Relaxed crystal structures

NdPa4O10 (R-3m), relaxed in r2SCAN:
{"group": "R-3m", "cell": {"a": 3.878, "c": 47.289}, "sites": [["Nd", "3a", 0, 0, 0], ["Pa", "6c", 0, 0, 0.2001], ["Pa", "6c", 0, 0, 0.3997], ["O", "6c", 0, 0, 0.0534], ["O", "6c", 0, 0, 0.1501], ["O", "6c", 0, 0, 0.2491], ["O", "6c", 0, 0, 0.3536], ["O", "6c", 0, 0, 0.4502]]}

Sr2CuPaO6 (P21/c), relaxed in r2SCAN:
{"group": "P2_1/n", "cell": {"a": 5.784, "b": 5.784, "c": 8.167, "beta": 89.51}, "sites": [["Pa", "2a", 0, 0, 0], ["Cu", "2d", 0, 0, 0.5], ["Sr", "4e", 0.0074, 0.5273, 0.252], ["O", "4e", 0.2288, 0.2879, 0.0363], ["O", "4e", 0.2893, 0.7725, 0.0352], ["O", "4e", 0.9329, 0.9876, 0.2586]]}

K3BiPa2O9 (Cmmm), relaxed in r2SCAN:
{"group": "Cmmm", "cell": {"a": 18.215, "b": 6.071, "c": 4.309}, "sites": [["Bi", "2a", 0, 0, 0], ["Pa", "4g", 0.3349, 0, 0], ["K", "4h", 0.1601, 0, 0.5], ["K", "2c", 0.5, 0, 0.5], ["O", "2d", 0, 0, 0.5], ["O", "4h", 0.3351, 0, 0.5], ["O", "8p", 0.0819, 0.2451, 0], ["O", "4e", 0.25, 0.25, 0]]}
